Relaxed surfaces of TiMoN2 (Pmmn)

Miller indices refer to the conventional cell with roughly a = 2.9 Å, b = 5.4 Å, c = 5.0 Å. A slab's termination, or an adsorbate's site, needn't be the most stable one. Unless it was free, the lattice is the bulk crystal's, which may come from another functional.

A (001) slab with O added as an adsorbate (Mo12N24OTi12), relaxed in r2SCAN with the first 24 atoms held:
49
Lattice="2.8756 5.4006 0 -5.7513 5.4006 0 0 0 23.774" pbc="T T F"
Mo -3.595 4.05 6.263
Mo -0.719 4.05 6.263
Mo 2.157 4.05 6.263
N -2.157 2.729 6.912
N 0.719 2.729 6.912
N -5.032 5.372 6.912
N -2.157 5.372 6.912
N 0.719 5.372 6.912
N -2.157 8.129 6.912
Ti -0.719 1.35 7.673
Ti -3.595 6.751 7.673
Ti -0.719 6.751 7.673
Ti -2.157 4.05 8.605
Ti 0.719 4.05 8.605
Ti -2.157 9.451 8.605
N -0.719 2.703 9.394
N -3.595 5.398 9.394
N -0.719 5.398 9.394
N 2.157 5.398 9.394
N -3.595 8.103 9.394
N -0.719 8.103 9.394
Mo 0.719 1.35 10.166
Mo -2.157 6.751 10.166
Mo 0.719 6.751 10.166
Mo -3.595 4.051 11.106
Mo -0.722 4.05 11.103
Mo -3.591 9.453 11.103
N -2.163 2.702 11.877
N 0.725 2.701 11.872
N -5.026 5.4 11.877
N -2.158 5.401 11.885
N 0.713 5.402 11.872
N -2.156 8.102 11.885
Ti -0.719 1.351 12.697
Ti -3.604 6.75 12.68
Ti -0.71 6.753 12.68
Ti -2.145 4.044 13.589
Ti 0.719 4.051 13.58
Ti -2.167 9.459 13.59
N -0.72 2.682 14.262
N 2.158 5.421 14.262
N -3.617 5.436 14.382
N -0.695 5.443 14.378
N -3.618 8.06 14.378
N -0.696 8.067 14.382
Mo -2.156 6.751 15.019
Mo 0.711 1.347 15.107
Mo 0.728 6.755 15.107
O -0.719 1.351 16.461

A (001) slab with O added as an adsorbate (Mo12N24OTi12), relaxed in r2SCAN with the first 24 atoms held:
49
Lattice="2.8756 5.4006 0 -5.7513 5.4006 0 0 0 23.774" pbc="T T F"
Mo -3.595 4.05 6.263
Mo -0.719 4.05 6.263
Mo 2.157 4.05 6.263
N -2.157 2.729 6.912
N 0.719 2.729 6.912
N -5.032 5.372 6.912
N -2.157 5.372 6.912
N 0.719 5.372 6.912
N -2.157 8.129 6.912
Ti -0.719 1.35 7.673
Ti -3.595 6.751 7.673
Ti -0.719 6.751 7.673
Ti -2.157 4.05 8.605
Ti 0.719 4.05 8.605
Ti -2.157 9.451 8.605
N -0.719 2.703 9.394
N -3.595 5.398 9.394
N -0.719 5.398 9.394
N 2.157 5.398 9.394
N -3.595 8.103 9.394
N -0.719 8.103 9.394
Mo 0.719 1.35 10.166
Mo -2.157 6.751 10.166
Mo 0.719 6.751 10.166
Mo -0.719 4.046 11.109
Mo -3.594 4.055 11.109
Mo 2.157 4.051 11.113
N -2.163 2.701 11.876
N 0.72 2.698 11.883
N -5.033 5.403 11.883
N -2.149 5.4 11.876
N 0.712 5.396 11.877
N -2.149 8.105 11.877
Ti -0.718 6.751 12.644
Ti -0.732 1.348 12.658
Ti -3.58 6.753 12.658
Ti 0.726 4.021 13.61
Ti -2.156 4.05 13.601
Ti -2.162 9.48 13.61
N -0.703 2.647 14.357
N -0.716 5.406 14.369
N 2.17 5.448 14.362
N -3.608 5.454 14.357
N -3.605 8.054 14.362
N -0.719 8.096 14.369
Mo 0.68 6.748 14.977
Mo -2.115 6.753 14.977
Mo -5.031 6.751 15.207
O 0.721 1.356 16.911
